Relaxed structures from a DFT study of Ti substituting for Si at the coincidence interface of C54 TiSi2(001) with Ti-terminated TiN(111)

They can include metastable forms and reference structures, such as a clean host or a free molecule. Learned potentials proposed many of the starting structures, and made any amorphous part.

A slab (N57Si83Ti119, net moment 9.9 μB), relaxed in r2SCAN with the first 59 atoms held:
259
Lattice="11.873 4.1324 0 2.3153 12.3972 0 0 0 33.44" pbc="T T F"
N 5.993 2.881 12.629
N 10.833 10.036 12.637
N 9.554 12.662 12.638
N 11.152 15.067 12.637
N 1.489 0.721 12.671
N 3.136 3.07 12.661
N 10.489 5.062 12.72
N 7.623 5.269 12.656
N 4.684 5.479 12.679
N 1.853 5.725 12.714
N 12.097 7.457 12.729
N 9.222 7.666 12.7
N 6.315 7.886 12.724
N 3.45 8.088 12.681
N 7.937 10.29 12.687
N 5.061 10.464 12.736
N 2.166 10.709 12.698
N 12.441 12.46 12.67
N 6.671 12.865 12.661
Ti 6.109 4.567 13.722
Ti 10.93 11.698 13.731
Ti 4.564 2.109 13.843
Ti 7.717 6.919 13.849
Ti 9.324 9.356 13.83
Ti 5.141 12.143 13.834
Ti 1.655 2.391 13.873
Ti 8.968 4.285 13.901
Ti 3.227 4.673 13.916
Ti 4.81 7.104 13.888
Ti 1.941 7.447 13.91
Ti 12.232 9.164 13.885
Ti 3.497 9.743 13.884
Ti 8.077 11.992 13.892
Ti 2.341 12.381 13.874
Ti 12.467 14.15 13.855
Ti 9.672 14.332 13.866
Ti 10.572 6.721 13.986
Ti 6.492 9.552 13.988
Si 6.182 6.657 16.047
Si 10.833 9.557 16.049
Si 13.532 13.508 16.039
Si 8.488 13.602 16.032
Si 1.203 1.204 16.094
Si 3.486 2.709 16.054
Si 8.522 5.519 16.061
Si 8.543 10.79 16.062
Si 3.856 11.013 16.078
Si 10.798 15.091 16.07
Ti 6.071 3.892 16.218
Si 3.765 5.577 16.19
Si 1.316 6.602 16.196
Ti 10.915 12.4 16.217
Ti 1.279 3.96 16.28
Ti 10.782 3.991 16.3
Ti 3.899 8.213 16.301
Ti 8.494 8.15 16.286
Ti 6.212 12.269 16.264
Si 6.184 9.599 16.443
Si 10.831 6.714 16.457
Ti 4.487 2.154 6.504
Ti 1.607 2.372 6.51
Ti 8.989 4.332 6.507
Ti 6.105 4.55 6.503
Ti 3.221 4.766 6.507
Ti 10.602 6.721 6.513
Ti 7.721 6.94 6.51
Ti 4.839 7.16 6.512
Ti 1.957 7.376 6.51
Ti 12.214 9.113 6.511
Ti 9.334 9.328 6.511
Ti 6.454 9.548 6.514
Ti 3.574 9.77 6.515
Ti 10.949 11.722 6.502
Ti 8.068 11.938 6.505
Ti 5.187 12.157 6.512
Ti 2.311 12.379 6.511
Ti 12.568 14.119 6.505
Ti 9.686 14.335 6.499
N 2.987 1.429 7.669
N 7.486 3.607 7.662
N 4.601 3.823 7.663
N 1.722 4.041 7.671
N 11.982 5.78 7.675
N 9.104 5.998 7.674
N 6.218 6.216 7.67
N 3.336 6.435 7.67
N 10.716 8.386 7.674
N 7.834 8.603 7.674
N 4.954 8.823 7.676
N 2.076 9.043 7.672
N 12.331 10.781 7.669
N 9.448 10.994 7.666
N 6.568 11.212 7.671
N 3.69 11.434 7.677
N 11.065 13.392 7.661
N 8.182 13.607 7.662
N 12.684 15.787 7.67
Ti 1.487 0.704 8.904
Ti 5.984 2.879 8.884
Ti 3.101 3.096 8.897
Ti 10.484 5.056 8.91
Ti 7.601 5.276 8.893
Ti 4.716 5.49 8.892
Ti 1.84 5.706 8.904
Ti 12.098 7.446 8.909
Ti 9.216 7.664 8.908
Ti 6.333 7.881 8.91
Ti 3.455 8.099 8.91
Ti 10.832 10.053 8.895
Ti 7.946 10.269 8.903
Ti 5.069 10.487 8.909
Ti 2.189 10.71 8.903
Ti 12.446 12.45 8.89
Ti 9.564 12.664 8.885
Ti 6.681 12.878 8.895
Ti 11.183 15.061 8.893
N 4.485 2.15 10.164
N 1.603 2.374 10.187
N 8.988 4.336 10.173
N 6.099 4.553 10.16
N 3.214 4.766 10.177
N 10.603 6.72 10.19
N 7.722 6.939 10.186
N 4.83 7.16 10.185
N 1.954 7.378 10.178
N 12.215 9.11 10.184
N 9.33 9.32 10.183
N 6.448 9.542 10.194
N 3.57 9.765 10.191
N 10.946 11.72 10.165
N 8.058 11.936 10.171
N 5.183 12.152 10.183
N 12.565 14.124 10.172
N 9.677 14.332 10.156
N 14.179 16.514 10.19
Ti 7.493 3.609 11.425
Ti 4.593 3.826 11.432
Ti 6.208 6.224 11.443
Ti 12.336 10.777 11.443
Ti 9.438 10.984 11.431
Ti 11.062 13.396 11.428
Ti 8.186 13.605 11.437
Ti 2.983 1.427 11.451
Ti 1.724 4.044 11.482
Ti 11.985 5.788 11.489
Ti 9.107 5.996 11.475
Ti 3.337 6.426 11.472
Ti 10.722 8.378 11.472
Ti 7.82 8.6 11.484
Ti 4.952 8.828 11.498
Ti 2.056 9.044 11.457
Ti 6.563 11.204 11.478
Ti 3.68 11.435 11.461
Ti 12.684 15.79 11.473
Ti 4.931 1.937 18.232
Ti 12.069 14.345 18.238
Si 2.589 3.347 18.336
Si 7.369 3.339 18.297
Si 4.871 4.681 18.307
Ti 7.309 6.072 18.323
Si 2.541 8.8 18.338
Ti 9.693 10.21 18.31
Si 2.581 11.59 18.331
Si 12.118 11.604 18.306
Si 9.622 12.938 18.303
Si 4.852 12.958 18.308
Si 9.638 4.716 18.39
Ti 2.558 6.071 18.381
Ti 12.091 6.051 18.428
Si 4.992 7.462 18.404
Si 9.68 7.463 18.429
Si 7.314 8.813 18.424
Si 12.015 8.812 18.397
Ti 4.902 10.231 18.405
Si 7.361 11.559 18.361
Si 4.996 3.312 20.438
Si 7.239 12.961 20.441
Si 11.996 12.964 20.44
Si 0.156 0.52 20.523
Ti 2.575 1.939 20.486
Si 2.542 4.68 20.484
Si 7.271 4.66 20.479
Ti 4.941 6.044 20.486
Ti 9.69 6.063 20.533
Si 7.335 7.444 20.513
Si 2.586 7.467 20.478
Si 12.087 7.471 20.519
Si 4.903 8.811 20.506
Si 9.67 8.828 20.495
Ti 2.542 10.208 20.494
Ti 7.312 10.217 20.521
Ti 12.058 10.23 20.484
Si 4.962 11.629 20.505
Si 9.752 11.61 20.482
Ti 9.651 14.342 20.453
Si 12.069 15.719 20.463
Si 1.357 2.608 22.625
Si 6.11 2.637 22.615
Ti 3.757 3.991 22.585
Ti 8.528 4.003 22.607
Si 1.387 5.361 22.604
Si 6.152 5.387 22.637
Si 8.482 6.743 22.64
Si 3.716 6.751 22.57
Ti 6.119 8.143 22.632
Ti 10.873 8.164 22.638
Si 8.531 9.471 22.618
Si 3.785 9.555 22.607
Si 6.082 10.911 22.64
Ti 3.726 12.272 22.63
Ti 8.477 12.29 22.568
Ti 13.235 12.293 22.579
Si 6.138 13.652 22.628
Si 10.885 13.669 22.583
Si 10.927 5.417 22.671
Si 10.843 10.831 22.696
Si 13.189 15.034 22.657
Si 8.621 10.792 24.586
Si 13.006 10.784 24.614
Si 1.448 1.252 24.742
Si 3.651 5.415 24.697
Si 8.358 5.374 24.687
Ti 3.679 8.117 24.693
Si 8.516 13.651 24.721
Si 3.727 2.646 24.75
Ti 1.387 3.968 24.793
Ti 6.108 4.012 24.834
Ti 10.903 4.045 24.841
Si 5.984 6.776 24.763
Si 10.89 6.866 24.758
Ti 8.398 8.068 24.802
Si 6.195 9.561 24.763
Si 3.725 10.894 24.76
Ti 10.873 12.35 24.757
Si 13.285 13.622 24.752
Si 10.86 15.029 24.787
Ti 6.186 12.261 24.854
Ti 10.937 9.432 25.79
Si 9.631 5.737 26.671
Ti 5.023 2.055 26.835
Ti 2.331 6.183 26.762
Si 2.739 3.352 26.939
Si 7.745 3.387 26.926
Si 4.663 4.901 26.858
Ti 7.148 6.032 26.868
Ti 12.126 6.123 26.851
Si 4.776 7.495 26.94
Ti 5.011 10.28 26.879
Si 2.661 11.479 26.865
Si 4.731 13.03 26.942
Si 9.63 13.299 26.894
Ti 12.108 14.108 26.881
Si 6.934 8.621 26.952
Si 2.711 8.877 26.961
Ti 8.673 10.677 27.033
Si 11.201 11.612 27.272
Si 9.161 8.049 27.363
Si 12.633 8.49 27.56
Si 6.689 12.121 27.608

A slab (N57Si84Ti118, net moment 9.8 μB), relaxed in r2SCAN with the first 59 atoms held:
259
Lattice="11.873 4.1324 0 2.3153 12.3972 0 0 0 33.44" pbc="T T F"
N 5.993 2.881 12.629
N 10.833 10.036 12.637
N 9.554 12.662 12.638
N 11.152 15.067 12.637
N 1.489 0.721 12.671
N 3.136 3.07 12.661
N 10.489 5.062 12.72
N 7.623 5.269 12.656
N 4.684 5.479 12.679
N 1.853 5.725 12.714
N 12.097 7.457 12.729
N 9.222 7.666 12.7
N 6.315 7.886 12.724
N 3.45 8.088 12.681
N 7.937 10.29 12.687
N 5.061 10.464 12.736
N 2.166 10.709 12.698
N 12.441 12.46 12.67
N 6.671 12.865 12.661
Ti 6.109 4.567 13.722
Ti 10.93 11.698 13.731
Ti 4.564 2.109 13.843
Ti 7.717 6.919 13.849
Ti 9.324 9.356 13.83
Ti 5.141 12.143 13.834
Ti 1.655 2.391 13.873
Ti 8.968 4.285 13.901
Ti 3.227 4.673 13.916
Ti 4.81 7.104 13.888
Ti 1.941 7.447 13.91
Ti 12.232 9.164 13.885
Ti 3.497 9.743 13.884
Ti 8.077 11.992 13.892
Ti 2.341 12.381 13.874
Ti 12.467 14.15 13.855
Ti 9.672 14.332 13.866
Ti 10.572 6.721 13.986
Ti 6.492 9.552 13.988
Si 6.182 6.657 16.047
Si 10.833 9.557 16.049
Si 13.532 13.508 16.039
Si 8.488 13.602 16.032
Si 1.203 1.204 16.094
Si 3.486 2.709 16.054
Si 8.522 5.519 16.061
Si 8.543 10.79 16.062
Si 3.856 11.013 16.078
Si 10.798 15.091 16.07
Ti 6.071 3.892 16.218
Si 3.765 5.577 16.19
Si 1.316 6.602 16.196
Ti 10.915 12.4 16.217
Ti 1.279 3.96 16.28
Ti 10.782 3.991 16.3
Ti 3.899 8.213 16.301
Ti 8.494 8.15 16.286
Ti 6.212 12.269 16.264
Si 6.184 9.599 16.443
Si 10.831 6.714 16.457
Ti 4.488 2.155 6.504
Ti 1.608 2.373 6.511
Ti 8.99 4.333 6.507
Ti 6.106 4.551 6.503
Ti 3.222 4.767 6.507
Ti 10.603 6.722 6.513
Ti 7.722 6.941 6.51
Ti 4.84 7.161 6.512
Ti 1.958 7.377 6.51
Ti 12.215 9.114 6.511
Ti 9.335 9.328 6.511
Ti 6.455 9.549 6.514
Ti 3.575 9.77 6.515
Ti 10.95 11.723 6.502
Ti 8.069 11.939 6.505
Ti 5.189 12.158 6.512
Ti 2.312 12.38 6.511
Ti 12.569 14.12 6.505
Ti 9.687 14.336 6.499
N 2.988 1.429 7.669
N 7.487 3.607 7.662
N 4.602 3.824 7.663
N 1.723 4.041 7.671
N 11.983 5.781 7.675
N 9.105 5.998 7.674
N 6.219 6.217 7.67
N 3.337 6.436 7.67
N 10.717 8.387 7.674
N 7.835 8.604 7.674
N 4.955 8.823 7.676
N 2.077 9.044 7.672
N 12.332 10.782 7.669
N 9.449 10.995 7.667
N 6.569 11.213 7.671
N 3.691 11.435 7.677
N 11.066 13.393 7.662
N 8.183 13.608 7.662
N 12.685 15.787 7.67
Ti 1.488 0.704 8.904
Ti 5.984 2.88 8.884
Ti 3.102 3.097 8.897
Ti 10.485 5.057 8.91
Ti 7.602 5.276 8.893
Ti 4.717 5.491 8.892
Ti 1.841 5.707 8.904
Ti 12.099 7.447 8.909
Ti 9.216 7.665 8.908
Ti 6.334 7.882 8.91
Ti 3.455 8.1 8.91
Ti 10.832 10.054 8.895
Ti 7.947 10.27 8.903
Ti 5.069 10.488 8.909
Ti 2.19 10.711 8.903
Ti 12.447 12.45 8.89
Ti 9.564 12.664 8.885
Ti 6.682 12.879 8.895
Ti 11.183 15.062 8.893
N 4.486 2.15 10.164
N 1.604 2.374 10.187
N 8.989 4.336 10.173
N 6.1 4.553 10.16
N 3.214 4.766 10.177
N 10.604 6.72 10.19
N 7.723 6.94 10.186
N 4.831 7.161 10.185
N 1.955 7.378 10.178
N 12.216 9.111 10.184
N 9.33 9.321 10.183
N 6.448 9.542 10.195
N 3.571 9.765 10.191
N 10.947 11.72 10.165
N 8.058 11.936 10.171
N 5.184 12.152 10.183
N 12.565 14.125 10.172
N 9.678 14.332 10.156
N 14.18 16.515 10.19
Ti 7.493 3.609 11.426
Ti 4.593 3.826 11.432
Ti 6.208 6.224 11.443
Ti 12.336 10.777 11.444
Ti 9.438 10.984 11.431
Ti 11.062 13.397 11.428
Ti 8.186 13.605 11.437
Ti 2.983 1.427 11.451
Ti 1.724 4.044 11.482
Ti 11.985 5.787 11.489
Ti 9.107 5.996 11.474
Ti 3.337 6.426 11.472
Ti 10.723 8.378 11.472
Ti 7.82 8.6 11.484
Ti 4.952 8.828 11.498
Ti 2.057 9.044 11.457
Ti 6.563 11.204 11.478
Ti 3.681 11.436 11.461
Ti 12.684 15.79 11.474
Ti 4.931 1.939 18.232
Ti 12.069 14.348 18.244
Si 7.369 3.343 18.297
Si 2.591 3.356 18.33
Si 4.875 4.687 18.305
Ti 7.312 6.073 18.324
Si 2.54 8.8 18.335
Ti 9.693 10.207 18.319
Si 2.579 11.594 18.328
Si 12.119 11.606 18.312
Si 9.622 12.946 18.294
Si 4.855 12.959 18.297
Si 9.641 4.724 18.394
Ti 2.558 6.076 18.382
Ti 12.093 6.057 18.427
Si 4.994 7.458 18.399
Si 9.689 7.469 18.436
Si 7.312 8.809 18.425
Si 12.011 8.817 18.398
Ti 4.899 10.23 18.399
Si 7.355 11.552 18.359
Si 4.997 3.319 20.426
Si 7.255 12.957 20.434
Si 11.994 12.969 20.45
Si 0.156 0.524 20.514
Ti 2.57 1.945 20.459
Si 2.536 4.682 20.483
Si 7.28 4.66 20.483
Ti 4.947 6.052 20.487
Ti 9.69 6.071 20.547
Si 7.353 7.445 20.519
Si 2.583 7.47 20.482
Si 12.09 7.478 20.516
Si 4.908 8.811 20.492
Si 9.651 8.836 20.525
Ti 2.539 10.209 20.481
Ti 7.319 10.21 20.521
Ti 12.058 10.232 20.496
Si 4.956 11.632 20.483
Si 9.73 11.622 20.471
Ti 9.657 14.34 20.453
Si 12.066 15.725 20.471
Si 1.367 2.608 22.609
Si 6.125 2.638 22.585
Ti 3.774 4.004 22.583
Ti 8.531 4.007 22.627
Si 1.406 5.379 22.602
Si 6.181 5.41 22.62
Si 3.714 6.754 22.571
Ti 6.112 8.135 22.617
Ti 10.878 8.158 22.639
Si 3.758 9.535 22.582
Si 6.064 10.88 22.585
Si 10.812 10.893 22.628
Ti 3.729 12.276 22.612
Ti 8.461 12.269 22.592
Ti 13.231 12.281 22.594
Si 6.13 13.666 22.551
Si 10.886 13.667 22.61
Si 13.184 15.026 22.638
Si 10.923 5.39 22.669
Si 8.489 6.774 22.686
Si 8.53 9.517 22.68
Si 1.456 1.231 24.738
Si 3.756 2.611 24.696
Si 3.769 5.403 24.703
Si 8.4 5.378 24.739
Si 1.348 6.737 24.71
Si 10.999 6.79 24.72
Ti 3.744 8.142 24.687
Si 6.149 9.553 24.72
Si 3.682 10.877 24.726
Ti 6.091 12.275 24.685
Si 13.267 13.637 24.75
Si 8.468 13.677 24.699
Ti 1.378 4.011 24.766
Ti 6.143 4.008 24.783
Ti 10.885 4.011 24.836
Si 6.067 6.786 24.777
Si 10.894 9.548 24.817
Si 8.421 10.903 24.781
Ti 10.852 12.283 24.802
Si 10.818 15.023 24.801
Ti 8.512 8.135 24.894
Si 9.776 5.982 26.582
Ti 4.935 1.976 26.844
Si 2.732 3.357 26.798
Si 4.809 4.746 26.824
Si 2.564 8.765 26.846
Si 12.208 11.464 26.846
Si 9.48 13.137 26.83
Ti 0.417 1.996 26.876
Si 7.553 3.336 26.931
Ti 2.569 6.06 26.857
Ti 7.216 6.074 26.926
Si 4.841 7.477 26.899
Si 7.001 8.831 26.903
Si 11.915 8.852 26.945
Ti 4.871 10.191 26.858
Ti 9.661 10.333 26.913
Si 2.638 11.53 26.852
Si 7.227 11.663 26.889
Si 4.921 12.861 26.87
Ti 12.039 14.176 26.878
Si 9.008 7.969 27.655

A slab (N57Si83Ti119, net moment 9.8 μB), relaxed in r2SCAN with the first 59 atoms held:
259
Lattice="11.873 4.1324 0 2.3153 12.3972 0 0 0 33.44" pbc="T T F"
N 5.993 2.881 12.629
N 10.833 10.036 12.637
N 9.554 12.662 12.638
N 11.152 15.067 12.637
N 1.489 0.721 12.671
N 3.136 3.07 12.661
N 10.489 5.062 12.72
N 7.623 5.269 12.656
N 4.684 5.479 12.679
N 1.853 5.725 12.714
N 12.097 7.457 12.729
N 9.222 7.666 12.7
N 6.315 7.886 12.724
N 3.45 8.088 12.681
N 7.937 10.29 12.687
N 5.061 10.464 12.736
N 2.166 10.709 12.698
N 12.441 12.46 12.67
N 6.671 12.865 12.661
Ti 6.109 4.567 13.722
Ti 10.93 11.698 13.731
Ti 4.564 2.109 13.843
Ti 7.717 6.919 13.849
Ti 9.324 9.356 13.83
Ti 5.141 12.143 13.834
Ti 1.655 2.391 13.873
Ti 8.968 4.285 13.901
Ti 3.227 4.673 13.916
Ti 4.81 7.104 13.888
Ti 1.941 7.447 13.91
Ti 12.232 9.164 13.885
Ti 3.497 9.743 13.884
Ti 8.077 11.992 13.892
Ti 2.341 12.381 13.874
Ti 12.467 14.15 13.855
Ti 9.672 14.332 13.866
Ti 10.572 6.721 13.986
Ti 6.492 9.552 13.988
Si 6.182 6.657 16.047
Si 10.833 9.557 16.049
Si 13.532 13.508 16.039
Si 8.488 13.602 16.032
Si 1.203 1.204 16.094
Si 3.486 2.709 16.054
Si 8.522 5.519 16.061
Si 8.543 10.79 16.062
Si 3.856 11.013 16.078
Si 10.798 15.091 16.07
Ti 6.071 3.892 16.218
Si 3.765 5.577 16.19
Si 1.316 6.602 16.196
Ti 10.915 12.4 16.217
Ti 1.279 3.96 16.28
Ti 10.782 3.991 16.3
Ti 3.899 8.213 16.301
Ti 8.494 8.15 16.286
Ti 6.212 12.269 16.264
Si 6.184 9.599 16.443
Si 10.831 6.714 16.457
Ti 4.488 2.155 6.504
Ti 1.608 2.373 6.51
Ti 8.991 4.333 6.507
Ti 6.106 4.551 6.503
Ti 3.222 4.767 6.507
Ti 10.603 6.722 6.513
Ti 7.722 6.941 6.51
Ti 4.84 7.161 6.512
Ti 1.958 7.377 6.51
Ti 12.215 9.114 6.511
Ti 9.335 9.328 6.511
Ti 6.455 9.548 6.514
Ti 3.575 9.77 6.515
Ti 10.95 11.723 6.502
Ti 8.069 11.939 6.505
Ti 5.189 12.158 6.512
Ti 2.312 12.38 6.511
Ti 12.569 14.12 6.505
Ti 9.687 14.336 6.499
N 2.988 1.429 7.669
N 7.487 3.607 7.662
N 4.602 3.824 7.663
N 1.723 4.041 7.671
N 11.983 5.781 7.675
N 9.105 5.998 7.674
N 6.219 6.217 7.67
N 3.337 6.436 7.67
N 10.717 8.386 7.674
N 7.835 8.604 7.674
N 4.955 8.823 7.676
N 2.077 9.044 7.672
N 12.332 10.782 7.669
N 9.449 10.995 7.667
N 6.569 11.213 7.671
N 3.691 11.435 7.677
N 11.066 13.393 7.661
N 8.183 13.608 7.662
N 12.685 15.787 7.67
Ti 1.488 0.704 8.904
Ti 5.984 2.88 8.884
Ti 3.102 3.097 8.897
Ti 10.485 5.057 8.91
Ti 7.602 5.276 8.893
Ti 4.717 5.49 8.892
Ti 1.841 5.707 8.904
Ti 12.099 7.447 8.909
Ti 9.216 7.665 8.908
Ti 6.334 7.882 8.91
Ti 3.455 8.1 8.91
Ti 10.832 10.054 8.895
Ti 7.947 10.27 8.903
Ti 5.069 10.488 8.909
Ti 2.19 10.711 8.903
Ti 12.447 12.45 8.89
Ti 9.564 12.664 8.885
Ti 6.682 12.879 8.895
Ti 11.183 15.062 8.893
N 4.486 2.15 10.164
N 1.604 2.374 10.187
N 8.989 4.336 10.173
N 6.1 4.553 10.16
N 3.214 4.766 10.177
N 10.604 6.72 10.19
N 7.723 6.94 10.186
N 4.831 7.161 10.185
N 1.955 7.378 10.178
N 12.216 9.111 10.184
N 9.33 9.321 10.183
N 6.448 9.542 10.194
N 3.571 9.765 10.191
N 10.947 11.72 10.165
N 8.058 11.936 10.171
N 5.184 12.152 10.183
N 12.565 14.125 10.172
N 9.678 14.332 10.156
N 14.18 16.515 10.19
Ti 7.493 3.609 11.426
Ti 4.593 3.826 11.432
Ti 6.208 6.224 11.443
Ti 12.336 10.777 11.444
Ti 9.438 10.984 11.431
Ti 11.062 13.397 11.429
Ti 8.186 13.605 11.437
Ti 2.983 1.428 11.451
Ti 1.724 4.044 11.482
Ti 11.985 5.788 11.489
Ti 9.107 5.997 11.475
Ti 3.337 6.426 11.472
Ti 10.722 8.378 11.472
Ti 7.82 8.6 11.484
Ti 4.952 8.828 11.498
Ti 2.057 9.044 11.457
Ti 6.563 11.204 11.478
Ti 3.681 11.436 11.461
Ti 12.684 15.79 11.474
Ti 4.929 1.939 18.237
Ti 12.069 14.342 18.234
Si 2.589 3.35 18.338
Si 7.367 3.342 18.29
Si 4.874 4.688 18.308
Ti 7.313 6.075 18.316
Si 2.539 8.796 18.34
Ti 9.693 10.21 18.314
Si 2.578 11.589 18.331
Si 12.118 11.601 18.304
Si 9.617 12.946 18.289
Si 4.855 12.961 18.31
Si 9.64 4.723 18.379
Ti 2.559 6.074 18.387
Ti 12.089 6.052 18.429
Si 4.995 7.461 18.404
Si 9.684 7.473 18.428
Si 7.316 8.819 18.423
Si 12.01 8.81 18.393
Ti 4.903 10.234 18.415
Si 7.356 11.567 18.37
Si 4.992 3.32 20.436
Si 12.004 12.966 20.43
Ti 9.65 14.341 20.442
Si 12.065 15.716 20.445
Si 0.172 0.513 20.527
Ti 2.577 1.94 20.486
Si 2.531 4.675 20.49
Si 7.272 4.665 20.457
Ti 4.933 6.053 20.496
Ti 9.694 6.064 20.521
Si 7.333 7.444 20.5
Si 2.594 7.464 20.497
Si 12.097 7.475 20.517
Si 4.899 8.81 20.508
Si 9.659 8.839 20.507
Ti 2.547 10.2 20.488
Ti 7.3 10.22 20.526
Ti 12.058 10.231 20.482
Si 4.949 11.635 20.529
Si 9.722 11.622 20.462
Si 7.231 12.961 20.455
Si 1.368 2.602 22.632
Si 6.108 2.619 22.583
Ti 3.767 4.005 22.597
Ti 8.518 4.006 22.583
Si 1.411 5.394 22.586
Si 6.169 5.382 22.602
Si 10.936 5.399 22.634
Si 3.715 6.754 22.627
Si 8.472 6.758 22.606
Ti 6.121 8.141 22.614
Ti 10.878 8.143 22.634
Si 3.769 9.523 22.626
Si 8.523 9.529 22.621
Si 10.823 10.871 22.604
Ti 8.471 12.279 22.596
Ti 13.221 12.281 22.59
Si 6.124 13.68 22.649
Si 10.875 13.658 22.565
Si 13.187 15.037 22.598
Si 6.063 10.902 22.652
Ti 3.724 12.292 22.678
Ti 1.369 4.021 24.718
Si 8.524 5.405 24.709
Si 1.333 6.747 24.713
Si 6.126 6.74 24.712
Ti 8.495 8.14 24.749
Si 8.482 10.867 24.737
Ti 10.852 12.277 24.731
Si 8.482 13.667 24.718
Si 13.245 13.667 24.714
Si 10.81 15.012 24.699
Si 3.743 2.664 24.753
Ti 6.136 4.016 24.778
Ti 10.906 3.998 24.778
Si 3.746 5.345 24.786
Si 10.824 6.736 24.766
Ti 3.744 8.13 24.794
Si 6.155 9.516 24.757
Si 10.934 9.501 24.809
Si 3.705 10.851 24.76
Ti 6.09 12.269 24.842
Si 1.433 1.327 24.886
Si 7.435 3.251 26.816
Si 9.513 4.675 26.815
Ti 7.304 6.029 26.847
Si 5.047 7.249 26.83
Si 2.392 8.906 26.841
Si 12.099 11.552 26.816
Si 9.578 12.976 26.836
Ti 12.017 14.345 26.841
Ti 4.987 1.868 26.876
Ti 2.47 3.093 26.948
Si 4.682 4.585 26.941
Ti 2.523 6.152 26.883
Si 9.743 7.525 26.86
Si 7.211 8.789 26.874
Ti 4.923 10.171 26.864
Ti 9.726 10.197 26.886
Si 2.678 11.492 26.888
Si 7.439 11.464 26.858
Ti 11.85 5.908 26.969
Si 12.143 8.659 27.015
Si 4.768 12.924 27.141
